Relaxed structures: PbW on amorphous Al2O3

The learned potential PET-MAD made the oxide and the electrode by melting and quenching. DFT then relaxed the atoms toward forces of 0.1 eV/Å.

A periodic stack of oxide and electrode (Al58O87Pb27W26), relaxed in r2SCAN:
198
Lattice="10.5 0 0 0 10.5 0 0 0 28.9323" pbc="T T T"
O 8.684 2.541 0.181
O 0.556 6.82 0.35
O 6.176 6.861 0.384
O 8.616 8.465 0.396
Al 1.32 3.169 0.479
Al 8.198 10.27 0.49
O 8.788 5.955 0.607
O 4.083 10.351 0.588
Al 4.443 1.478 0.839
O 3.112 2.691 0.758
Al 4.892 5.917 1.108
O 1.544 9.566 1.095
O 10.423 4.105 1.185
Al 7.233 7.888 1.304
O 0.669 1.625 1.437
O 3.28 6.518 1.445
O 6.745 9.516 1.558
Al 10.241 5.797 1.73
Al 9.04 2.46 1.928
O 8.368 0.773 2.007
O 5.637 1.569 2.129
O 7.674 3.594 2.494
O 5.609 5.173 2.494
Al 6.741 0.239 2.811
Al 1.809 9.641 2.799
O 0.943 6.38 2.935
O 7.216 7.169 2.925
Al 2.631 6.663 3.049
Al 7.504 5.314 3.077
Al 0.781 1.423 3.227
Al 6.293 2.76 3.249
O 2.485 0.678 3.421
O 10.005 2.63 3.448
O 9.232 5.667 3.353
O 0.216 10.181 3.531
O 2.585 8.315 3.723
O 3.184 5.331 4.04
O 5.909 9.601 4.112
O 7.044 1.444 4.214
O 4.939 3.309 4.237
Al 5.008 5.106 4.171
Al 6.448 7.91 4.315
Al 10.465 6.308 4.432
O 6.864 4.899 4.712
O 5.11 6.831 4.773
O 1.229 2.116 5.103
Al 10.365 3.223 5.067
Al 2.46 0.907 5.206
O 0.294 7.87 5.236
Al 10.428 9.646 5.187
O 0.653 4.863 5.327
Al 2.282 8.362 5.555
Al 2.443 5.058 5.658
Al 5.191 10.201 5.664
O 4.116 1.14 5.77
O 7.413 7.986 5.776
O 1.596 9.979 5.837
Al 7.66 1.475 5.866
Al 4.747 2.822 5.93
O 8.849 2.916 5.92
O 9.052 10.427 5.965
O 4.049 8.913 6.121
Al 7.557 4.178 6.2
O 2.72 6.752 6.243
O 3.592 4.024 6.413
Al 4.474 7.209 6.414
O 6.423 2.816 6.52
O 6.629 0.112 6.624
Al 7.894 9.373 6.829
O 8.129 5.448 7.167
Al 7.322 6.946 7.366
O 5.596 6.727 7.578
O 8.059 8.323 8.18
Pb 4.391 5.015 9.425
Pb 1.065 10.151 9.38
Pb 2.08 7.238 9.698
Pb 2.515 2.405 9.973
Pb 7.526 4.49 10.131
Pb 9.356 1.553 10.398
Pb 0.13 4.746 10.412
Pb 5.962 1.994 10.722
Pb 9.454 8.006 10.689
Pb 6.873 9.668 11.269
Pb 3.644 10.17 11.393
Pb 5.686 6.826 11.55
Pb 2.714 5.321 12.166
W 8.596 5.767 12.498
W 1.181 2.617 12.653
W 3.952 2.761 12.729
W 9.036 3.075 12.891
Pb 1.632 8.231 12.997
Pb 10.177 0.099 13.057
W 6.577 3.744 13.408
W 5.276 0.814 13.716
W 0.268 5.004 13.736
W 9.288 7.665 13.997
W 6.743 6.625 14.198
W 2.65 0.675 14.338
W 4.572 5.189 14.345
W 4.319 8.477 14.255
Pb 7.304 9.588 14.669
W 2.344 3.52 14.779
W 10.374 2.344 15.109
W 2.366 6.32 15.141
W 7.384 2.246 15.199
W 8.737 4.771 15.344
W 4.716 2.521 15.454
W 10.474 6.921 16.036
W 2.611 8.986 15.985
Pb 0.003 10.196 16.196
W 4.761 10.324 16.188
W 6.313 4.7 16.278
W 5.167 7.464 16.409
W 7.827 7.109 16.509
W 0.664 4.41 16.607
W 3.72 4.62 16.843
Pb 2.392 1.617 17.359
Pb 8.88 2.488 17.722
Pb 7.038 9.573 17.916
Pb 2.311 6.855 18.158
Pb 5.59 2.464 18.37
Pb 9.067 5.433 18.632
Pb 5.722 5.981 18.814
Pb 10.009 8.539 18.764
Pb 3.908 9.358 18.837
Pb 1.972 3.98 19.369
O 1.942 6.269 21.325
Al 6.334 5.536 21.436
O 9.577 7.559 21.569
O 7.744 4.634 21.81
O 4.744 4.767 21.914
O 6.614 7.099 22.15
Al 0.537 6.855 22.21
O 6.045 2.068 22.348
Al 3.34 5.858 22.283
O 7.155 9.429 22.42
Al 8.197 7.992 22.522
Al 6.572 0.52 22.941
Al 5.266 3.413 23.102
Al 8.86 4.524 23.055
O 4.003 7.337 23.103
Al 5.57 8.351 23.074
O 10.404 5.337 23.154
O 4.955 10.084 23.355
O 1.116 7.781 23.626
O 2.588 5.287 23.803
O 4.059 2.406 24.072
O 8.815 7.649 24.24
O 7.476 0.881 24.343
O 5.818 4.56 24.316
O 8.847 3.549 24.403
Al 4.128 0.593 24.466
Al 1.007 5.045 24.547
Al 2.666 7.131 24.498
O 6.202 7.752 24.639
O 2.442 0.881 25.069
Al 5.61 6.092 25.06
Al 10.427 7.72 25.122
Al 8.079 2.227 25.15
Al 2.683 2.675 25.168
O 1.122 3.428 25.29
O 2.939 8.746 25.474
O 1.123 6.439 25.626
O 4.022 6.471 25.746
Al 7.727 7.734 25.709
O 0.137 9.482 25.691
Al 1.795 9.995 25.934
O 5.061 0.647 26.011
O 9.45 1.563 26.133
O 7.777 9.462 26.306
O 6.895 2.636 26.435
O 6.798 6.28 26.445
Al 5.196 2.311 26.518
Al 10.497 2.924 26.642
O 3.655 3.169 26.567
Al 9.314 10.335 26.564
O 9.311 7.416 26.719
Al 3.991 7.938 26.671
Al 6.255 10.116 26.945
O 9.795 4.349 27.254
O 5.297 8.77 27.326
O 1.939 10.293 27.655
O 0.952 2.194 27.957
Al 6.363 5.667 27.979
O 2.942 7.757 28.11
O 7.06 0.586 28.237
Al 7.119 2.446 28.246
Al 3.665 3.709 28.28
O 9.699 10.458 28.323
O 5.218 2.404 28.368
Al 9.541 7.251 28.433
O 7.189 4.26 28.458
O 4.698 5.126 28.47
O 2.138 4.64 28.568
Al 8.966 4.298 28.744
Al 0.766 0.556 28.853
Al 2.178 6.362 28.855
Al 2.873 9.388 28.852

A periodic stack of oxide and electrode (Al58O87Pb27W26), relaxed in r2SCAN:
198
Lattice="10.5 0 0 0 10.5 0 0 0 28.6683" pbc="T T T"
O 9.445 1.014 0.01
O 1.877 1.809 0.267
O 6.659 2.518 0.266
O 6.352 7.593 0.503
O 1.706 9.843 0.638
Al 1.689 7.99 0.712
Al 7.777 1.243 0.82
O 3.619 8.049 0.939
Al 10.328 9.982 0.926
O 4.636 3.695 1.06
Al 6.459 4.205 1.12
O 10.302 3.191 1.217
Al 0.925 4.676 1.269
O 1.758 6.383 1.508
Al 1.933 0.826 1.682
O 0.052 8.31 1.654
O 9.88 5.413 1.965
Al 6.706 7.285 2.246
O 6.153 5.63 2.283
O 0.362 0.504 2.427
O 8.162 0.686 2.394
Al 9.216 3.834 2.448
Al 3.665 3.369 2.493
O 7.482 3.657 2.451
Al 3.991 8.251 2.642
O 3.198 1.607 2.748
O 2.153 4.262 2.651
Al 9.985 7.008 2.675
O 5.692 8.536 3.037
O 8.274 7.396 3.071
Al 2.162 5.969 3.157
Al 9.493 1.016 3.45
O 3.624 6.805 3.619
O 3.133 9.498 3.569
O 9.564 2.777 3.838
O 4.684 3.824 3.877
Al 6.556 4.598 3.855
O 0.723 6.598 3.937
Al 3.707 0.611 4.101
O 8.462 5.169 4.511
O 5.425 0.516 4.577
Al 5.922 9.29 4.696
O 6.252 6.216 4.818
Al 7.959 6.892 4.859
O 9.399 0.203 5.016
O 6.956 3.262 5.104
Al 8.734 3.587 5.212
Al 4.596 6.668 5.193
O 7.385 8.661 5.336
Al 2.857 9.038 5.438
O 2.229 3.08 5.472
Al 3.819 3.872 5.466
O 4.562 8.434 5.556
O 2.881 0.312 5.683
Al 6.089 1.852 5.738
Al 0.569 6.714 5.742
O 9.459 7.492 5.72
Al 8.992 9.185 5.944
O 1.717 7.982 6.037
O 3.801 5.454 6.052
O 4.506 2.429 6.343
O 0.499 5.126 6.385
O 9.647 2.734 6.483
O 7.263 1.093 6.678
Al 8.99 1.072 6.662
Al 2.814 1.802 6.651
Al 0.836 3.474 6.696
O 9.338 10.033 7.425
O 1.62 2.299 7.77
Pb 4.771 8.603 9.127
Pb 6.424 5.708 9.253
Pb 7.782 9.933 9.41
Pb 7.971 2.732 9.938
Pb 0.238 4.5 10.036
Pb 3.762 3.992 10.124
Pb 9.161 7.211 10.293
Pb 5.015 0.996 10.636
Pb 1.428 1.603 10.935
Pb 3.112 6.915 11.416
Pb 6.295 7.756 11.726
W 7.669 4.984 11.915
Pb 8.84 0.385 12.285
W 1.939 4.35 12.481
W 6.774 2.59 12.707
W 9.64 3.113 12.704
W 9.968 5.828 12.711
W 4.101 2.639 12.808
W 5.168 5.019 13.098
Pb 0.018 8.565 13.244
Pb 2.825 10.055 13.231
Pb 5.803 0.109 13.962
W 1.283 1.852 14.073
W 4.609 7.849 14.091
W 2.463 6.323 14.342
W 7.561 7.148 14.337
W 7.903 4.675 14.555
W 0.441 4.287 14.689
W 3.211 3.863 14.937
W 5.833 2.849 15.113
W 8.726 2.367 15.191
W 10.115 6.66 15.428
Pb 8.435 9.799 15.548
W 3.327 1.414 15.638
W 5.238 5.664 15.658
W 6.033 8.308 16.126
Pb 0.885 10.108 16.331
W 1.199 2.578 16.631
W 1.721 5.542 16.711
Pb 3.262 8.109 16.75
W 9.508 4.222 16.845
W 7.798 6.396 16.796
W 6.757 3.732 17.246
W 4.087 3.863 17.314
Pb 5.785 0.948 17.493
Pb 9.116 1.585 18.271
Pb 10.229 7.093 18.434
Pb 2.79 1.085 18.578
Pb 5.48 6.158 18.688
Pb 7.688 8.855 18.767
Pb 1.078 3.88 19.241
Pb 8.263 4.913 19.566
Pb 2.618 6.561 19.586
Al 2.837 0.614 21.517
O 4.171 1.899 21.528
O 7.295 8.519 21.597
O 7.09 0.989 21.712
O 1.69 9.842 21.694
O 9.498 0.661 22.023
O 9.537 3.416 21.977
O 4.193 4.557 21.993
O 1.807 2.06 22.126
Al 8.46 2.088 22.227
Al 8.124 9.929 22.216
O 4.302 10.082 22.25
Al 5.434 0.989 22.316
Al 3.255 3.169 22.405
Al 0.275 10.091 22.583
Al 0.587 3.215 22.712
Al 6.915 7.231 22.653
O 5.083 7.258 22.726
O 9.601 8.825 22.945
O 6.829 5.391 23.005
O 1.779 4.47 23.063
Al 5.024 5.523 23.059
Al 4.201 8.686 23.275
O 7.895 2.627 23.887
O 5.622 1.486 23.979
O 7.75 10.186 23.975
Al 7.746 4.39 24.184
O 0.624 0.029 24.342
O 3.51 3.004 24.268
O 7.505 7.539 24.291
O 2.777 8.647 24.387
O 0.234 2.804 24.47
Al 2.76 4.577 24.504
Al 8.803 8.767 24.547
O 4.311 5.482 24.74
Al 7.25 1.165 24.849
O 5.145 9.039 24.772
O 9.159 5.003 25.072
Al 1.279 9.12 25.173
Al 4.619 2.064 25.344
Al 10.476 1.317 25.354
Al 6.454 8.2 25.549
O 10.304 8.212 25.498
Al 0.077 4.143 25.594
O 6.837 4.519 25.755
O 1.638 5.02 25.81
Al 3.726 9.512 25.798
O 8.85 0.923 25.938
O 3.555 0.792 25.955
O 6.137 1.202 26.304
Al 5.183 5.157 26.308
O 7.827 8.982 26.312
O 6.041 6.867 26.695
O 2.113 9.533 26.681
O 0.928 1.573 26.787
O 4.625 3.441 26.76
Al 8.33 4.72 26.817
O 9.72 3.618 27.107
Al 10.132 7.701 27.178
O 4.8 9.085 27.258
Al 8.562 10.313 27.331
Al 2.144 5.647 27.439
O 8.887 6.469 27.363
Al 2.412 0.745 27.463
O 3.879 6.095 27.505
Al 5.613 0.138 27.611
O 1.217 7.166 27.789
Al 7.282 6.742 27.974
O 9.736 9.162 28.062
Al 4.702 7.577 28.221
Al 0.259 2.512 28.27
Al 4.945 2.64 28.322
O 1.491 4.342 28.343
O 7.145 5.01 28.327
O 4.283 1.014 28.396
O 7.134 10.43 28.46

A periodic stack of oxide and electrode (Al58O87Pb27W26), relaxed in r2SCAN:
198
Lattice="10.5 0 0 0 10.5 0 0 0 28.8618" pbc="T T T"
O 10.467 0.727 0.2
O 5.849 0.832 0.316
O 8.058 2.583 0.428
O 5.579 8.197 0.409
Al 6.347 6.652 0.645
Al 6.484 9.668 0.6
Al 9.258 7.95 0.715
Al 9.572 1.916 0.998
Al 2.179 2.262 1.436
O 4.901 5.813 1.441
Al 3.334 6.765 1.356
Al 1.764 9.495 1.495
O 7.908 7.102 1.58
Al 6.935 1.661 1.709
O 0.275 8.361 1.717
O 0.47 2.665 1.996
O 3.139 3.582 2.089
O 2.21 0.621 2.217
O 3.08 8.4 2.207
O 5.912 2.922 2.286
O 2.029 5.972 2.336
O 6.778 10.32 2.273
O 8.705 1.516 2.529
Al 4.863 4.25 2.456
Al 0.822 7.115 2.978
Al 8.065 6.697 3.269
O 9.819 6.28 3.423
Al 10.023 2.094 3.498
Al 2.394 4.477 3.462
O 7.041 5.381 3.75
O 4.063 4.991 3.912
Al 6.684 9.671 3.879
Al 2.196 0.994 3.979
Al 3.427 8.526 4.037
O 7.909 8.31 4.085
O 5.283 8.633 4.22
O 1.52 8.131 4.253
O 0.459 0.819 4.386
O 2.512 2.686 4.414
O 9.619 3.423 4.519
O 1.29 5.171 4.702
O 3.2 10.238 4.651
Al 10 5.151 4.859
O 6.691 0.441 5.18
Al 7.097 5.09 5.478
Al 4.184 5.615 5.529
O 3.651 7.323 5.458
O 5.224 3.157 5.572
O 8.619 6.17 5.697
Al 8.425 7.967 5.758
Al 3.551 2.886 5.903
Al 5.325 7.938 5.938
Al 0.043 0.11 6.031
Al 1.087 8.205 5.972
O 9.888 8.91 5.957
Al 6.5 2.141 6.135
O 5.774 6.125 6.11
O 7.669 3.527 6.221
Al 9.379 3.027 6.327
O 3.136 4.549 6.511
Al 3.248 10.381 6.476
Al 1.481 5.152 6.556
O 6.989 8.549 6.596
O 1.571 9.794 6.637
O 9.637 1.385 6.679
O 10.409 4.39 6.672
Al 6.322 10.199 6.849
O 3.214 1.525 6.866
O 1.232 6.81 6.914
O 4.688 9.427 6.862
O 6.461 1.212 7.603
Pb 10.121 6.914 8.965
Pb 1.084 4.073 9.716
Pb 8.939 2.349 10.148
Pb 6.201 4.052 10.141
Pb 3.526 2.166 10.183
Pb 5.909 7.382 10.634
Pb 8.498 9.27 10.652
Pb 3.772 9.54 11
Pb 0.973 0.372 11.277
Pb 1.382 7.611 11.327
Pb 6.237 0.819 11.413
Pb 8.704 5.894 11.411
Pb 3.415 5.052 11.564
W 8.97 0.843 12.794
W 7.644 3.343 12.769
Pb 0.326 3.48 12.772
W 6.041 5.464 12.893
W 4.061 7.379 13.214
W 9.886 8.792 13.342
W 7.127 8.46 13.489
Pb 3.809 2.188 13.662
W 2.1 9.276 13.781
W 4.913 9.76 13.996
W 8.572 5.36 14.23
W 0.604 0.865 14.344
W 6.782 1.209 14.366
Pb 1.002 6.285 14.569
W 3.914 5.19 14.653
W 9.12 2.69 15.148
W 6.197 3.829 15.061
W 6.256 6.699 15.248
W 8.809 10.19 15.179
W 8.797 7.479 15.809
W 3.499 7.708 15.756
W 0.719 8.795 16.047
W 2.824 10.305 15.956
Pb 1.608 3.212 16.105
W 6.308 9.475 16.101
W 7.963 4.797 16.642
W 7.663 1.63 16.815
Pb 4.816 1.66 16.931
W 0.053 0.728 17
Pb 5.055 5.063 17.501
W 8.798 9.382 17.608
W 6.845 7.488 17.652
Pb 1.929 6.103 17.823
Pb 4.249 8.929 18.405
Pb 9.522 3.111 18.471
Pb 9.427 6.545 18.734
Pb 2.051 1.905 18.888
Pb 1.088 9.2 19.01
Pb 6.739 0.05 19.152
Pb 4.487 6.364 20.278
Al 8.064 10.472 21.662
O 9.091 1.457 21.813
O 9.731 9.599 21.806
O 2.699 7.371 21.979
O 1.991 0.031 22.128
O 6.472 3.887 22.101
O 3.488 4.626 22.109
O 6.235 6.642 22.066
O 4.188 1.935 22.192
Al 7.793 2.656 22.181
O 6.788 1.155 22.326
O 0.932 2.374 22.261
O 4.69 9.426 22.307
Al 0.141 0.586 22.371
Al 2.5 1.682 22.624
Al 4.797 3.61 22.593
Al 2.881 9.015 22.552
O 8.833 4.002 22.686
Al 5.212 0.584 22.771
Al 7.413 5.427 22.845
Al 5.964 8.197 22.792
O 7.503 9.094 22.764
Al 2.515 5.861 22.859
O 8.863 6.612 22.938
Al 9.139 8.351 22.885
Al 0.031 3.677 23.073
O 0.817 5.311 23.22
O 0.211 0.304 24.143
Al 10.167 6.347 24.157
O 10.373 8.11 24.178
O 2.6 8.791 24.283
O 2.535 1.889 24.383
O 4.839 3.535 24.37
O 4.985 0.634 24.491
O 6.998 5.516 24.546
O 3.205 6.053 24.488
O 5.482 8.004 24.487
O 0.012 3.114 24.742
Al 0.933 9.234 25.147
Al 0.972 1.538 25.217
Al 3.776 7.665 25.166
Al 4.083 2.119 25.258
Al 4.213 4.867 25.417
Al 6.395 6.797 25.502
O 10.037 5.749 25.811
Al 5.203 10.221 26.03
O 1.589 0.086 26.195
O 3.382 3.582 26.297
Al 10.331 3.942 26.326
O 4.891 6.256 26.26
O 7.803 7.402 26.458
O 1.616 7.782 26.463
O 4.103 8.873 26.538
O 6.809 9.981 26.555
O 9.893 9.52 26.723
O 4.435 1.166 26.756
O 0.752 2.374 26.886
Al 8.207 9.113 26.991
O 8.772 4.139 27.158
Al 8.685 5.992 27.182
Al 2.168 3.273 27.466
O 1.172 4.739 27.511
Al 1.063 6.497 27.586
Al 2.798 8.5 27.611
Al 0.591 10.493 27.639
O 5.737 3.355 27.953
Al 7.357 3.806 28.203
Al 4.821 1.95 28.255
O 9.917 6.838 28.312
O 7.267 5.611 28.405
O 2.579 7.007 28.631
O 1.946 9.642 28.629
O 2.974 2.305 28.722
O 8.162 9.153 28.827

A periodic stack of oxide and electrode (Al58O87Pb27W26), relaxed in r2SCAN:
198
Lattice="10.5 0 0 0 10.5 0 0 0 28.4687" pbc="T T T"
Al 4.167 1.621 0.021
O 8.646 5.425 0.077
O 7.994 10.434 0.324
O 7.794 2.538 0.555
Al 4.635 4.706 0.595
Al 7.384 6.61 0.731
O 5.064 2.945 0.828
O 5.616 6.103 0.848
O 2.907 4.87 1.061
O 4.329 0.27 1.167
O 3.479 8.069 1.152
Al 1.835 7.18 1.33
O 0.383 5.967 1.389
Al 2.656 9.743 1.377
Al 0.487 1.677 1.467
O 6.727 8.11 1.726
Al 6.635 2.755 1.807
Al 8.247 0.247 1.997
O 1.307 3.092 1.979
Al 5.024 7.588 2.023
O 1.894 0.719 2.061
O 1.204 8.725 2.087
O 8.133 6.242 2.385
O 9.611 1.311 2.504
O 6.713 1.04 2.583
Al 1.866 4.686 2.596
O 8.96 9.293 2.67
Al 5.101 0.305 2.777
Al 9.8 5.848 2.811
O 6.423 4.029 2.929
O 2.303 6.425 2.947
Al 7.932 7.931 3.047
Al 2.456 2.071 3.213
O 4.91 9.111 3.182
O 3.028 3.753 3.639
O 4.913 6.557 3.574
Al 0.153 8.769 3.572
O 0.305 4.756 3.748
O 4.035 1.311 3.758
O 9.635 7.278 3.942
Al 6.146 5.299 4.074
Al 10.079 1.192 4.194
O 1.226 1.727 4.463
Al 3.072 6.9 4.462
O 7.191 7.986 4.691
Al 5.539 8.706 4.809
O 10.216 10.031 4.761
O 1.551 8.121 4.919
O 8.717 1.806 5.112
Al 3.593 4.121 5.28
O 7.545 5.437 5.295
O 5.752 10.416 5.317
O 5.231 4.658 5.502
Al 0.743 4.804 5.468
O 2.459 5.49 5.518
Al 8.628 6.89 5.548
Al 4.416 1.272 5.564
O 4.031 8.077 5.552
Al 7.163 0.989 5.815
O 5.975 2.26 5.97
O 3.276 2.635 6.117
O 2.951 0.253 6.155
Al 1.687 1.726 6.243
O 10.244 6.029 6.178
Al 2.662 9.042 6.186
Al 6.71 3.922 6.346
O 0.561 3.323 6.376
Al 0.557 7.556 6.471
O 9.43 8.267 6.534
Al 9.576 10.033 6.485
Al 9.51 2.456 6.693
O 0.114 0.966 6.926
O 8.047 0.13 6.982
O 8.164 3.403 7.157
O 1.673 8.398 7.455
Pb 5.784 3.741 9.375
Pb 9.183 5.561 9.4
Pb 6.843 7.509 9.385
Pb 2.202 2.098 9.482
Pb 3.726 8.147 9.757
Pb 5.151 0.623 9.914
Pb 2.651 5.023 9.986
Pb 8.666 9.859 9.992
Pb 9.32 2.565 10.262
Pb 0.652 7.748 11.13
W 5.208 6.077 11.364
Pb 2.501 0.099 11.717
W 7.238 4.377 11.889
W 7.121 1.231 11.954
W 10.188 5.034 12.122
W 8.224 6.877 12.109
W 1.408 3.142 12.217
W 4.602 3.278 12.152
W 6.596 8.96 12.268
W 3.976 8.256 12.847
W 9.005 9.355 12.909
W 2.823 5.387 12.968
W 8.937 2.892 13.209
W 4.949 0.694 13.294
W 5.725 6.129 13.741
Pb 0.382 0.901 13.903
W 3.06 2.507 14.148
W 6.232 3.116 14.147
W 0.079 6.706 14.094
W 7.511 0.52 14.29
W 1.02 4.364 14.547
W 8.451 5.201 14.461
W 8.03 7.874 14.645
W 5.444 8.981 14.717
W 3.079 7.087 14.852
W 4.192 4.609 15.286
Pb 2.955 10.32 15.558
Pb 0.141 8.955 16.122
Pb 9.296 2.801 16.166
W 5.962 6.818 16.23
W 6.662 4.441 16.332
Pb 5.607 1.59 16.563
Pb 7.511 9.453 17.02
Pb 2.126 2.814 17.057
Pb 1.419 5.965 17.196
Pb 8.778 6.264 17.556
Pb 3.807 8.189 17.658
Pb 4.556 4.719 18.369
Pb 9.895 0.809 18.509
Pb 7.737 3.317 18.913
Pb 3.976 0.665 18.986
Pb 6.347 7.367 19.297
Pb 7.055 0.206 19.886
O 9.286 5.836 20.953
O 10.352 0.347 21.514
O 2.711 0.202 21.711
Al 10.018 7.07 21.918
Al 8.832 4.544 21.998
O 1.062 8.058 21.952
Al 1.173 9.879 22.017
O 7.635 1.517 22.182
O 9.973 3.16 22.293
Al 9.35 1.428 22.376
O 7.136 4.217 22.351
O 4.755 2.669 22.482
Al 3.343 1.544 22.571
Al 6.494 2.636 22.819
O 8.908 8.046 22.789
O 2.382 3.049 22.895
O 0.653 5.734 22.85
O 6.103 7.063 22.857
Al 0.884 3.921 23.07
Al 1.949 6.987 23.236
O 3.251 5.657 23.296
O 3.411 8.098 23.426
Al 3.92 3.998 23.473
Al 7.031 5.64 23.633
Al 7.373 8.208 23.556
O 8.803 5.333 23.7
Al 4.603 6.773 23.826
O 1.336 10.049 23.834
O 3.836 0.696 24.138
O 9.314 0.888 24.146
O 5.478 4.887 24.12
O 6.832 9.722 24.103
Al 3.036 9.619 24.185
O 6.419 1.967 24.568
Al 7.607 0.605 24.715
Al 10.248 5.806 24.692
O 0.53 4.14 24.773
O 7.321 7.056 24.949
O 1.029 7.155 24.902
Al 0.226 0.266 24.982
O 4.038 3.313 25.178
Al 4.773 1.718 25.255
O 4.715 6.651 25.664
O 0.889 1.664 25.903
Al 4.927 4.82 25.92
O 2.977 9.012 25.854
Al 0.134 3.26 26.217
O 9.592 5.698 26.336
Al 6.323 7.145 26.396
Al 1.38 8.191 26.359
O 0.445 9.735 26.409
O 7.878 0.354 26.471
O 8.923 3.026 26.676
O 6.561 5.119 26.675
O 4.615 0.927 26.87
Al 8.231 4.679 26.999
O 5.614 8.918 27.027
Al 4.038 9.675 27.092
Al 1.285 0.7 27.387
O 3.98 4.508 27.405
Al 7.278 9.449 27.545
O 0.82 4.261 27.557
O 7.56 7.665 27.678
Al 8.54 1.511 27.819
O 1.178 7.201 27.858
Al 10.409 5.829 28.031
O 2.523 2.144 28.066
Al 2.42 3.913 28.095
O 2.498 10.034 28.063
O 10.378 1.27 28.343

A periodic stack of oxide and electrode (Al58O87Pb27W26), relaxed in r2SCAN:
198
Lattice="10.5 0 0 0 10.5 0 0 0 27.7172" pbc="T T T"
O 7.727 8.207 0.013
Al 10.145 3.021 0.378
O 2.04 5.66 0.525
O 7.104 5.627 0.602
Al 0.394 6.047 0.657
O 1.432 2.897 1.049
O 9.254 1.581 1.076
O 4.553 1.341 1.21
O 6.696 3.05 1.231
O 4.218 4.227 1.165
O 10.028 4.61 1.297
Al 7.495 1.47 1.436
O 2.587 9.232 1.359
Al 10.089 0.055 1.549
Al 5.066 10.025 1.529
O 6.828 10.354 1.486
Al 7.44 8.694 1.739
Al 5.062 2.87 1.929
Al 2.957 5.219 1.917
O 0.385 7.386 1.868
O 5.64 8.263 1.926
O 1.004 0.728 2.275
Al 7.101 5.665 2.386
Al 1.939 7.996 2.419
O 9.122 9.306 2.374
O 3.217 6.841 2.687
O 7.933 7.188 2.665
Al 1.521 2.556 2.791
Al 2.526 0.002 2.875
Al 9.716 4.408 3.026
O 7.614 1.605 3.224
O 7.988 4.355 3.187
Al 4.855 7.328 3.22
Al 9.578 7.598 3.15
O 4.282 10.135 3.169
O 2.292 4.297 3.304
O 5.609 5.73 3.31
O 10.48 2.955 3.628
O 5.456 3.099 3.622
O 2.733 1.62 3.675
O 10.066 5.898 3.755
O 1.679 9.143 3.778
Al 7.241 3.103 4.22
Al 8.037 0.656 4.65
Al 4.996 4.444 4.729
O 9.788 0.281 4.793
O 4.964 8.183 4.763
Al 4.982 9.964 4.809
O 9.963 8 4.874
Al 2.466 4.782 5.114
Al 0.428 9.436 5.083
Al 10.203 2.019 5.162
O 6.596 10.426 5.178
O 3.926 5.809 5.258
Al 2.859 1.839 5.43
O 8.45 2.317 5.412
Al 10.198 6.283 5.479
O 3.6 3.431 5.567
O 6.556 4.207 5.562
O 3.7 0.272 5.902
O 1.22 2.088 5.944
O 1.173 5.524 5.923
Al 4.645 7.153 6.212
O 8.891 5.783 6.454
O 1.162 9.563 6.6
Al 7.26 5.412 6.652
O 6.059 6.549 6.963
Al 2.804 9.593 7.012
O 3.677 8.158 7.184
Pb 6.228 2.192 7.832
Pb 8.645 8.769 8.39
Pb 0.575 4.997 8.857
Pb 9.079 1.336 8.997
Pb 7.903 4.294 9.546
Pb 2.635 9.927 9.77
Pb 6.062 0.067 9.997
Pb 1.424 2.239 10.048
Pb 6.675 7.21 10.223
Pb 3.231 6.614 10.394
Pb 0.04 7.618 10.456
Pb 4.946 3.055 10.769
W 9.441 10.242 11.412
W 9.833 4.154 11.798
W 4.502 8.947 11.842
W 7.947 1.841 11.969
W 7.076 4.38 12.404
W 1.924 8.982 12.444
W 2.977 0.901 12.481
W 7.228 9.378 12.544
Pb 2.23 3.918 12.618
W 8.52 6.683 12.79
W 0.169 1.498 12.902
W 5.606 0.919 13.027
W 0.525 6.32 13.026
W 5.896 6.937 12.993
W 3.22 6.748 13.463
W 9.967 8.909 13.613
W 4.823 4.638 14.026
W 8.597 0.779 14.189
W 9.287 3.875 14.162
W 4.492 9.209 14.325
W 6.848 2.905 14.499
W 1.629 10.432 14.642
W 7.175 8.387 14.869
W 7.12 5.572 15.059
W 1.625 7.907 15.119
Pb 3.707 1.996 15.175
W 9.549 6.634 15.258
Pb 1.704 4.937 15.726
W 4.626 6.775 15.689
Pb 6.402 0.418 16.213
Pb 0.013 2.006 16.181
Pb 9.48 9.363 16.586
Pb 3.54 9.132 17.095
Pb 5.735 3.823 17.179
Pb 8.951 4.597 17.386
Pb 6.929 7.281 17.609
Pb 0.519 6.94 18.028
Pb 2.709 2.816 18.25
Pb 3.673 6.039 18.282
Pb 1.193 10.418 18.507
Pb 4.865 0.635 18.915
O 2.658 3.415 20.614
Al 2.962 5.124 20.828
O 7.31 4.438 21.096
O 4.001 8.313 21.146
O 9.757 7.786 21.221
O 7.124 9.547 21.173
Al 8.88 3.806 21.335
O 8.399 2.011 21.416
O 6.611 7.102 21.362
O 0.092 3.119 21.518
O 1.878 6.399 21.611
Al 8.126 8.069 21.593
Al 5.613 8.604 21.59
Al 6.138 5.442 21.82
O 0.945 0.852 21.898
Al 1.863 2.552 21.903
O 4.356 5.205 21.917
Al 7.391 0.649 21.954
Al 0.166 6.691 22.183
Al 9.877 1.53 22.344
O 9.717 5.192 22.332
Al 3.061 7.574 22.392
O 5.901 1.021 22.681
O 8.874 0.117 22.931
O 3.024 1.427 22.96
Al 1.87 0.1 23.172
O 2.008 4.008 23.177
O 2.094 8.852 23.152
Al 0.233 4.122 23.382
O 8.107 7.994 23.402
O 5.576 8.608 23.352
Al 4.624 1.653 23.627
O 6.396 5.508 23.642
O 10.198 2.476 23.829
Al 3.542 4.812 23.771
O 4.787 3.393 23.939
O 3.548 6.698 23.869
O 0.35 6.986 24.015
Al 6.71 7.189 24.221
Al 8.655 9.476 24.229
Al 6.32 3.984 24.611
O 7.589 2.758 24.701
Al 1.159 8.485 24.706
O 1.02 10.345 24.722
Al 5.538 9.532 24.847
O 9.99 4.647 24.956
O 4.707 0.595 25.119
O 7.203 10.053 25.052
Al 9.592 6.333 25.274
Al 9.433 2.93 25.391
O 9.751 8.704 25.381
Al 7.478 1.203 25.632
O 3.392 5.077 25.582
O 7.789 6.561 25.611
O 5.594 7.861 25.597
Al 3.813 6.872 25.707
O 9.194 1.038 25.752
O 2.497 8.226 26.036
Al 0.323 0.521 26.245
O 5.987 4.217 26.333
O 0.527 2.437 26.529
O 3.75 2.682 26.789
O 2.043 0.503 27.018
Al 4.809 1.18 27.009
O 6.553 1.444 27.042
O 8.77 3.501 27.015
Al 4.297 4.53 27.021
O 10.13 6.787 26.976
Al 6.544 6.903 27.062
Al 9.36 8.416 27.091
O 4.762 6.35 27.209
Al 2.15 2.247 27.3
Al 2.84 9.462 27.34
O 4.551 9.886 27.439
Al 7.209 4.016 27.577
O 10.288 9.831 27.631
